Relaxed surfaces of Nb3GaSi5 (P3121)

Miller indices refer to the conventional cell with roughly a = 8.4 Å, c = 6.7 Å. A slab's termination, or an adsorbate's site, needn't be the most stable one. Unless it was free, the lattice is the bulk crystal's, which may come from another functional.

A (21-30) slab (12 Ga, 36 Nb and 60 Si atoms), relaxed in r2SCAN with the first 45 atoms held:
108
Lattice="6.6445 0 0 0 22.0941 0 0 0 27.1689" pbc="T T F"
Nb 6.603 2.102 11.518
Si 0 16.89 11.491
Si 6.635 9.44 11.579
Si 2.224 18.149 11.948
Si 4.439 7.143 12.021
Nb 2.174 10.804 12.006
Si 4.43 14.395 11.972
Nb 4.471 21.824 11.975
Si 2.202 3.403 12.069
Si 6.631 12.17 12.429
Ga 0 4.725 12.46
Nb 0.041 19.486 12.457
Si 4.42 2.415 12.914
Nb 2.256 6.034 12.924
Si 4.416 9.677 12.857
Si 2.205 13.396 12.863
Nb 4.43 17.037 12.887
Si 2.228 20.821 12.969
Si 0.013 7.397 13.296
Nb 0 14.777 13.322
Si 0.009 22.052 13.386
Si 4.443 4.923 13.824
Ga 2.215 8.677 13.806
Nb 4.388 12.344 13.831
Ga 4.43 19.739 13.822
Nb 2.215 1.327 13.88
Si 2.215 16.059 13.892
Si 0 2.687 14.225
Nb 6.603 9.993 14.252
Si 6.635 17.33 14.312
Si 4.43 0.192 14.705
Si 2.224 3.946 14.682
Nb 4.471 7.621 14.708
Nb 2.174 18.695 14.739
Si 2.202 11.294 14.803
Si 4.439 15.034 14.754
Nb 0.041 5.283 15.19
Ga 0 12.616 15.193
Si 6.631 20.061 15.163
Nb 4.43 2.834 15.62
Si 4.42 10.306 15.647
Si 4.416 17.567 15.59
Si 2.205 21.287 15.596
Si 2.228 6.618 15.703
Nb 2.256 13.925 15.657
Nb 2.152 12.325 7.719
Si 6.641 13.605 7.839
Si 4.116 16.357 7.786
Ga 2.1 14.97 8.268
Si 4.392 11.484 8.447
Nb 4.309 18.754 8.503
Nb 2.257 7.692 8.661
Si 0.108 8.942 8.897
Nb 6.499 16.244 8.87
Nb 4.428 14.081 9.22
Si 4.358 6.536 9.294
Si 2.245 10.25 9.267
Si 4.629 21.302 9.334
Si 2.155 17.644 9.36
Nb 2.337 3.104 9.459
Ga 6.637 18.973 9.608
Nb 0.051 11.583 9.672
Si 0.107 4.173 9.845
Si 4.424 1.692 9.963
Nb 4.437 9.123 10.116
Si 2.224 5.587 10.227
Si 2.213 12.951 10.282
Si 4.405 16.707 10.251
Nb 2.333 20.205 10.295
Nb 6.637 6.882 10.57
Si 6.64 14.157 10.647
Si 0.063 21.516 10.63
Ga 2.221 0.844 10.955
Nb 4.387 4.382 11.019
Ga 4.432 11.872 11.069
Nb 2.206 15.53 11.127
Si 4.474 19.123 11.106
Si 2.221 8.185 11.237
Si 0.004 15.287 15.966
Nb 6.57 0.592 16.058
Si 0.022 7.841 16.096
Si 4.452 12.768 16.521
Si 2.084 1.961 16.58
Nb 2.209 9.204 16.565
Ga 2.223 16.574 16.606
Nb 4.445 20.226 16.605
Ga 4.457 5.466 16.682
Si 0.022 10.587 16.88
Si 6.589 3.269 17.037
Nb 6.563 17.922 16.982
Si 4.064 0.599 17.112
Nb 2.092 4.51 17.369
Si 2.219 11.793 17.433
Si 2.215 19.127 17.437
Si 4.452 8.155 17.464
Nb 4.533 15.46 17.451
Ga 0.329 20.693 17.736
Si 0.053 5.977 17.818
Nb 6.64 13.166 17.921
Si 4.2 17.952 18.083
Si 2.276 7.067 18.199
Nb 4.506 10.688 18.335
Si 2.239 14.468 18.327
Si 0.268 15.81 18.43
Nb 0.129 8.503 18.655
Ga 4.151 13.165 19.16
Si 2.314 9.672 19.274
Si 0.225 11.037 19.377

A (10-12) slab (12 Ga, 36 Nb and 60 Si atoms), relaxed in r2SCAN:
108
Lattice="8.3508 0 0 0 15.9172 0 0 0 26.9101" pbc="T T F"
Si 6.393 10.144 7.411
Si 3.115 10.165 7.46
Nb 0.593 10.428 7.619
Si 5.43 3.479 7.802
Ga 6.549 12.693 7.834
Si 0.237 3.866 8.088
Nb 2.948 4.109 8.07
Si 2.034 8.284 8.519
Si 7.594 8.296 8.513
Nb 4.789 8.476 8.534
Nb 0.681 13.424 8.597
Si 3.389 13.378 8.623
Ga 4.216 1.635 8.809
Si 1.543 1.966 8.922
Nb 7.116 1.888 8.992
Ga 6.297 6.078 9.242
Si 3.454 6.222 9.303
Nb 0.701 6.082 9.357
Si 2.093 11.407 9.444
Nb 4.785 11.237 9.487
Si 7.584 11.227 9.599
Nb 2.754 15.537 9.9
Si 0.002 15.558 9.888
Si 5.598 15.681 9.898
Nb 4.83 3.879 10.403
Si 7.583 3.981 10.355
Si 2.124 3.864 10.452
Si 6.277 9.182 10.478
Si 3.38 9.105 10.552
Nb 0.613 9.153 10.552
Si 4.17 13.392 10.933
Nb 6.974 13.415 10.859
Si 1.467 13.337 11.004
Si 6.29 1.637 11.421
Nb 0.68 1.725 11.409
Si 3.427 1.698 11.391
Ga 2.07 6.947 11.421
Nb 4.87 6.969 11.444
Si 7.634 6.883 11.458
Nb 2.848 11.2 11.996
Si 5.633 11.193 11.961
Ga 8.331 11.232 12.022
Nb 0.651 4.722 12.447
Si 3.424 4.739 12.438
Si 6.26 4.83 12.4
Ga 2.106 15.396 12.447
Nb 4.869 15.435 12.401
Si 7.634 15.456 12.389
Nb 7.007 8.977 12.941
Si 1.487 9.019 12.989
Si 4.15 8.995 12.978
Nb 4.851 2.556 13.388
Si 3.442 13.289 13.449
Si 7.618 2.529 13.461
Si 2.137 2.61 13.459
Si 6.312 13.208 13.451
Nb 0.675 13.261 13.522
Si 5.663 6.799 13.921
Si 8.325 6.823 13.932
Nb 2.831 6.841 13.969
Nb 0.694 0.383 14.509
Si 3.458 0.362 14.521
Ga 6.281 0.422 14.464
Si 2.085 10.988 14.511
Nb 4.827 11.095 14.463
Si 7.6 11.078 14.472
Si 1.458 4.624 14.949
Ga 4.156 4.585 14.888
Nb 7.023 4.618 14.914
Nb 0.695 8.848 15.466
Si 3.458 8.934 15.452
Ga 6.246 8.87 15.489
Nb 4.855 14.093 15.501
Si 7.602 14.119 15.519
Si 2.115 14.18 15.49
Si 5.642 2.48 15.907
Si 8.346 2.425 15.977
Nb 2.798 2.403 16.051
Si 2.102 6.635 16.432
Nb 4.788 6.665 16.358
Si 7.555 6.712 16.359
Nb 0.655 11.938 16.507
Si 6.299 11.954 16.458
Si 3.408 11.836 16.555
Si 1.422 0.137 17.012
Si 4.177 0.26 17.022
Nb 6.93 0.28 17.01
Si 3.408 4.59 17.311
Nb 0.61 4.581 17.423
Si 6.269 4.411 17.466
Si 7.629 9.596 17.607
Nb 4.876 9.735 17.553
Ga 2.122 9.739 17.668
Nb 2.941 13.93 17.918
Si 5.719 13.852 17.988
Ga 0.04 14.182 18.101
Nb 4.856 2.393 18.313
Si 7.564 2.439 18.287
Nb 0.613 7.342 18.376
Si 3.418 7.522 18.397
Si 6.209 7.533 18.391
Nb 7.123 11.708 18.84
Si 4.413 11.952 18.823
Ga 2.373 3.125 19.076
Si 1.255 12.339 19.108
Nb 4.769 5.389 19.291
Si 2.217 5.673 19.499
Si 7.291 5.653 19.45

A (30-32) slab (18 Ga, 54 Nb and 90 Si atoms), relaxed in r2SCAN with the first 73 atoms held:
162
Lattice="8.3508 0 0 0 24.6283 0 0 0 27.1545" pbc="T T F"
Nb 0.705 5.068 11.342
Nb 0.665 13.225 11.345
Si 3.42 13.241 11.345
Si 3.471 4.993 11.353
Si 3.442 21.428 11.354
Nb 2.797 7.503 11.617
Si 8.304 7.549 11.64
Si 5.636 7.554 11.594
Nb 2.797 15.801 11.636
Si 8.304 15.755 11.613
Nb 2.846 23.966 11.626
Si 5.642 23.966 11.626
Ga 8.338 23.966 11.626
Si 5.636 15.75 11.658
Si 3.442 1.877 11.899
Nb 0.665 10.08 11.907
Si 3.42 10.063 11.907
Nb 0.705 18.236 11.91
Si 3.471 18.312 11.899
Si 6.295 1.825 11.986
Nb 0.673 1.873 11.974
Si 6.278 10.014 11.983
Ga 6.269 18.251 11.96
Si 2.103 3.666 13.221
Nb 4.849 11.806 13.23
Si 2.12 11.854 13.218
Ga 2.094 20.056 13.243
Nb 4.84 3.599 13.296
Si 7.595 3.616 13.296
Si 7.617 11.802 13.305
Si 7.646 19.996 13.304
Nb 4.88 20.071 13.293
Si 1.46 22.557 13.546
Si 1.46 6.125 13.609
Si 4.128 6.13 13.564
Nb 6.972 6.176 13.587
Si 1.467 14.341 13.577
Ga 4.163 14.341 13.577
Nb 7.022 14.341 13.577
Nb 6.972 22.506 13.568
Si 4.128 22.553 13.591
Si 7.617 16.88 13.85
Si 2.103 0.388 13.934
Si 7.595 0.438 13.858
Nb 4.84 0.455 13.859
Ga 2.094 8.626 13.911
Nb 4.88 8.611 13.862
Si 7.646 8.687 13.85
Si 2.12 16.828 13.937
Nb 4.849 16.876 13.925
Nb 0.673 2.181 15.181
Si 6.295 2.229 15.169
Nb 0.705 10.446 15.244
Ga 6.269 10.431 15.195
Nb 0.665 18.602 15.247
Si 3.42 18.619 15.247
Si 6.278 18.669 15.172
Si 3.442 2.177 15.256
Si 3.471 10.37 15.256
Nb 2.846 4.716 15.528
Si 5.642 4.716 15.528
Ga 8.338 4.716 15.528
Nb 2.797 12.881 15.519
Si 5.636 12.932 15.497
Si 8.304 12.927 15.542
Si 8.304 21.133 15.515
Nb 2.797 21.179 15.538
Si 5.636 21.128 15.56
Si 3.442 7.255 15.801
Si 3.42 15.441 15.81
Nb 0.665 15.458 15.81
Nb 0.705 23.614 15.813
Si 3.471 23.69 15.801
Ga 6.611 23.304 7.213
Si 3.404 24.248 7.599
Nb 0.749 24.3 7.574
Si 5.43 2.199 7.73
Si 5.48 18.572 7.68
Ga 8.252 18.606 7.711
Si 0.125 2.168 7.828
Nb 2.79 2.156 7.762
Nb 2.795 18.661 7.816
Si 3.475 4.635 8.069
Nb 0.683 4.659 8.13
Si 6.387 20.886 8.121
Si 3.313 21.123 8.145
Si 6.363 4.523 8.195
Nb 0.682 21.145 8.164
Si 2.858 16.063 8.396
Ga 2.326 13.636 9.147
Si 2.1 22.937 9.318
Si 2.12 6.362 9.367
Nb 4.87 6.365 9.387
Si 7.577 6.432 9.385
Nb 4.83 22.845 9.371
Nb 6.996 0.759 9.548
Nb 4.877 14.676 9.498
Si 1.228 17.281 9.536
Si 7.617 22.848 9.489
Si 4.189 0.775 9.621
Ga 4.221 8.973 9.568
Si 7.586 14.661 9.559
Si 1.526 0.772 9.734
Si 1.21 8.86 9.666
Nb 6.953 8.979 9.742
Nb 6.964 17.173 9.658
Si 4.375 17.255 9.661
Ga 2.124 3.248 10.044
Nb 4.885 3.249 10.029
Si 7.654 3.273 9.965
Si 7.574 19.703 9.999
Nb 4.835 19.766 9.972
Si 2.232 11.166 10.067
Nb 4.851 11.53 10.117
Si 7.494 11.483 10.116
Si 2.096 19.633 10.055
Ga 6.298 5.084 11.285
Si 6.276 13.301 11.265
Nb 0.661 21.427 11.289
Si 6.294 21.493 11.281
Si 6.29 7.235 15.864
Nb 0.657 7.264 15.863
Si 6.278 15.37 15.896
Ga 6.296 23.6 15.873
Nb 4.86 17.172 17.01
Si 7.491 17.199 17.042
Ga 2.115 0.814 17.108
Nb 4.88 0.813 17.125
Nb 4.862 8.965 17.15
Si 2.23 17.464 17.087
Si 7.654 0.785 17.182
Si 7.585 9.022 17.184
Si 2.113 9.056 17.167
Si 1.511 3.309 17.412
Si 4.241 11.513 17.372
Nb 6.955 19.706 17.411
Si 4.158 3.282 17.515
Si 1.245 11.45 17.523
Nb 6.952 11.545 17.486
Si 1.219 19.806 17.484
Nb 6.991 3.3 17.604
Si 7.588 14.062 17.594
Ga 4.219 19.709 17.576
Nb 4.797 5.826 17.73
Si 7.577 5.849 17.69
Nb 4.917 14.006 17.656
Si 2.075 5.749 17.838
Si 7.579 22.249 17.774
Si 2.116 22.325 17.786
Nb 4.866 22.319 17.772
Ga 2.382 14.962 18.044
Nb 0.604 7.577 18.898
Si 6.362 24.171 18.947
Si 6.397 7.634 18.955
Nb 0.68 24.031 19.022
Si 3.464 24.058 19.079
Si 0.113 1.89 19.332
Nb 2.771 1.918 19.384
Si 5.419 1.872 19.421
Si 3.452 4.443 19.539
Nb 0.695 4.385 19.552
Ga 6.446 5.15 19.925

A (11-22) slab (12 Ga, 36 Nb and 60 Si atoms), relaxed in r2SCAN with the first 42 atoms held:
108
Lattice="10.6717 0 0 0 14.464 0 0 0 25.2331" pbc="T T F"
Si 0.074 1.161 10.836
Nb 3.584 8.44 10.837
Nb 3.611 3.637 10.921
Si 0.065 5.962 10.86
Si 0.05 10.774 10.888
Nb 3.617 13.313 10.864
Nb 6.569 9.661 11.293
Nb 6.556 0 11.355
Nb 6.62 4.803 11.357
Nb 9.585 3.595 11.723
Nb 9.642 8.383 11.73
Si 2.473 1.17 11.762
Si 2.498 5.981 11.767
Ga 2.499 10.837 11.754
Nb 9.661 13.256 11.768
Si 5.547 12.044 12.146
Si 5.559 2.42 12.161
Ga 5.526 7.232 12.175
Si 8.511 1.251 12.618
Si 1.413 3.69 12.601
Si 8.51 6.062 12.644
Si 1.444 8.502 12.593
Ga 8.524 10.859 12.62
Si 1.469 13.303 12.589
Si 4.368 0 13.096
Si 4.382 4.851 13.103
Si 4.365 9.613 13.082
Nb 0.317 1.208 13.437
Si 7.478 8.393 13.435
Si 7.455 3.542 13.488
Nb 0.35 6.081 13.463
Nb 0.344 10.869 13.521
Si 7.469 13.194 13.46
Nb 3.302 2.429 13.892
Nb 3.289 7.232 13.955
Nb 3.353 12.035 13.957
Nb 6.375 1.151 14.33
Nb 6.318 10.827 14.323
Ga 9.903 3.605 14.353
Nb 6.394 6.024 14.368
Si 9.877 8.402 14.362
Si 9.902 13.213 14.366
Si 7.764 3.671 7.594
Si 7.756 8.498 7.643
Si 7.657 13.285 7.584
Si 0.196 4.788 8.021
Si 0.205 9.559 8.025
Si 0.304 14.308 8.039
Si 2.408 3.613 8.182
Si 2.579 8.433 8.217
Nb 6.907 1.202 8.341
Si 2.681 13.248 8.262
Nb 7.015 6.079 8.367
Nb 6.957 10.854 8.418
Nb 9.805 2.409 8.715
Nb 9.83 7.216 8.786
Nb 9.829 11.983 8.765
Ga 5.757 3.591 9.085
Nb 2.206 10.834 9.13
Nb 2.263 1.181 9.183
Nb 2.23 6.055 9.186
Si 5.833 8.357 9.198
Si 5.828 13.213 9.193
Si 8.843 4.777 9.521
Ga 8.818 14.443 9.546
Si 8.855 9.625 9.552
Si 4.753 6.004 9.8
Si 4.695 10.919 9.866
Si 4.747 1.277 9.96
Si 1.08 8.436 10.11
Si 1.087 13.192 10.101
Ga 1.064 3.574 10.154
Si 7.652 2.378 10.5
Si 7.655 7.232 10.527
Si 7.647 12.088 10.532
Si 2.253 4.794 14.705
Si 2.303 9.669 14.745
Ga 2.255 14.457 14.753
Si 8.878 1.228 15.085
Si 8.931 6.061 15.113
Si 8.828 10.872 15.141
Si 5.231 8.481 15.27
Si 5.243 13.221 15.348
Ga 5.197 3.638 15.43
Si 1.059 2.343 15.685
Si 1.079 7.235 15.696
Si 1.126 12.102 15.746
Nb 7.711 8.436 15.988
Si 4.144 10.773 16.05
Nb 7.734 13.349 16.013
Si 4.085 1.217 16.051
Nb 7.77 3.69 16.07
Si 3.911 5.941 16.125
Nb 0.081 9.669 16.435
Nb 0.1 4.765 16.512
Nb 0.013 14.442 16.5
Nb 3.03 8.384 16.831
Nb 2.828 3.635 16.882
Nb 3.125 13.251 16.904
Si 7.409 1.285 16.994
Si 7.499 6.074 17.009
Si 9.731 2.358 17.194
Ga 7.364 10.846 17.21
Si 9.7 11.997 17.191
Ga 9.793 7.261 17.432
Si 2.135 1.196 17.581
Si 1.96 6.169 17.722
Ga 2.127 10.89 17.762

A (03-32) slab (18 Ga, 54 Nb and 90 Si atoms), relaxed in r2SCAN:
162
Lattice="8.3508 0 0 0 24.6283 0 0 0 25.3218" pbc="T T F"
Si 5.296 4.606 7.468
Ga 2.075 5.684 7.48
Si 5.366 12.688 7.478
Si 5.344 21 7.507
Ga 3.951 24.6 7.547
Nb 7.584 5.742 7.635
Nb 7.669 13.846 7.575
Nb 7.646 22.193 7.618
Si 1.937 13.903 7.681
Si 3.931 16.451 7.748
Si 1.954 22.141 7.659
Nb 1.234 0.032 7.827
Si 6.921 0.032 7.825
Si 3.906 8.131 7.776
Si 6.998 8.234 7.774
Si 6.984 16.33 7.827
Nb 1.302 16.437 7.8
Nb 1.287 8.264 7.85
Ga 2.017 18.956 7.94
Si 5.02 2.293 8.236
Si 1.923 2.489 8.171
Si 4.981 10.38 8.173
Si 1.922 10.713 8.216
Nb 7.608 10.739 8.219
Si 4.963 18.669 8.2
Nb 7.594 18.856 8.201
Nb 7.598 2.51 8.256
Si 0.707 4.345 9.326
Nb 3.468 12.484 9.339
Si 0.697 20.734 9.3
Nb 3.456 4.22 9.38
Si 0.717 12.531 9.371
Nb 3.438 20.722 9.391
Nb 5.594 6.728 9.522
Nb 5.534 14.991 9.601
Si 6.22 4.236 9.651
Si 0.097 6.848 9.741
Si 2.766 6.801 9.685
Si 6.277 12.487 9.651
Si 2.782 15.04 9.677
Ga 6.32 20.69 9.652
Nb 5.61 23.226 9.671
Si 2.785 23.27 9.664
Ga 0.05 15.031 9.767
Si 0.111 23.238 9.773
Nb 3.497 1.148 10.035
Si 6.239 17.496 10.018
Si 0.722 1.051 10.129
Si 6.233 1.093 10.073
Nb 3.447 9.316 10.063
Ga 6.247 9.256 10.083
Si 0.758 17.479 10.096
Nb 3.482 17.541 10.098
Si 0.698 9.268 10.151
Si 4.864 11.112 11.309
Si 4.911 19.315 11.341
Si 2.054 2.843 11.395
Si 4.914 2.88 11.371
Nb 7.672 2.901 11.363
Ga 2.036 11.089 11.379
Nb 7.608 11.115 11.423
Nb 7.655 19.236 11.382
Si 2.036 19.275 11.382
Si 4.223 13.572 11.644
Nb 1.411 21.77 11.638
Si 4.245 21.797 11.639
Nb 1.354 5.369 11.669
Ga 4.204 5.375 11.65
Si 6.906 5.399 11.745
Nb 1.387 13.611 11.736
Si 6.904 13.643 11.722
Si 6.92 21.789 11.772
Si 2.067 7.904 11.949
Si 4.933 7.843 11.978
Si 4.906 16.04 11.992
Si 2.047 16.131 11.961
Si 4.885 24.245 12.02
Ga 2.08 24.314 11.965
Nb 7.641 24.267 12.015
Nb 7.687 7.856 12.064
Nb 7.677 16.124 12.055
Si 0.709 1.514 13.302
Nb 3.466 1.492 13.307
Nb 3.502 9.635 13.267
Si 0.73 9.719 13.33
Si 0.757 17.916 13.344
Nb 3.512 17.903 13.258
Ga 6.256 1.445 13.357
Si 6.222 9.628 13.36
Si 6.242 17.855 13.373
Si 2.745 3.97 13.55
Si 2.729 12.116 13.6
Nb 5.563 12.148 13.586
Si 2.73 20.36 13.576
Si 0.069 3.962 13.682
Nb 5.586 3.988 13.683
Si 0.048 12.187 13.678
Ga 0.028 20.383 13.671
Nb 5.529 20.39 13.653
Nb 3.479 6.523 13.94
Si 6.211 6.484 13.94
Nb 3.432 14.644 13.899
Ga 6.211 14.67 13.943
Si 6.229 22.916 13.927
Si 0.736 6.444 13.981
Si 0.689 14.646 14.012
Si 0.739 22.879 13.951
Nb 3.496 22.858 13.959
Si 2.057 0.038 15.249
Si 4.897 0.08 15.192
Nb 7.657 8.218 15.224
Si 4.933 8.28 15.226
Ga 2.072 16.503 15.239
Si 4.873 16.491 15.171
Si 2.063 8.263 15.304
Nb 7.622 16.443 15.259
Nb 7.673 24.611 15.287
Si 4.286 2.521 15.549
Ga 4.226 10.728 15.555
Si 6.958 10.719 15.645
Si 4.273 18.911 15.581
Si 6.941 18.957 15.637
Nb 1.435 2.533 15.65
Si 6.96 2.489 15.658
Ga 2.145 5.069 15.67
Nb 1.359 10.768 15.721
Si 2.101 13.272 15.671
Si 2.045 21.523 15.671
Nb 1.419 19.031 15.8
Nb 7.613 5.037 15.931
Nb 7.632 21.539 15.942
Si 4.872 5.025 16.022
Si 4.892 13.227 15.95
Nb 7.644 13.275 15.983
Si 4.883 21.414 15.996
Nb 3.419 6.903 17.121
Si 0.787 7.09 17.122
Nb 3.433 15.02 17.102
Si 6.097 15.046 17.106
Si 0.805 15.378 17.149
Nb 3.422 23.249 17.066
Si 0.844 23.465 17.086
Si 6.098 23.27 17.151
Ga 6.192 6.803 17.382
Si 2.746 1.099 17.497
Nb 5.409 1.099 17.494
Nb 5.477 9.322 17.522
Si 2.809 9.429 17.495
Si 2.823 17.525 17.547
Nb 5.462 17.495 17.472
Si 8.081 17.628 17.546
Si 8.107 9.308 17.573
Si 6.112 11.856 17.641
Nb 3.471 3.566 17.703
Si 6.129 3.618 17.663
Nb 3.493 11.913 17.746
Nb 3.409 20.017 17.687
Ga 8.126 1.158 17.775
Si 1.169 4.759 17.815
Si 1.191 13.071 17.844
Ga 6.25 20.075 17.841
Si 1.121 21.153 17.854
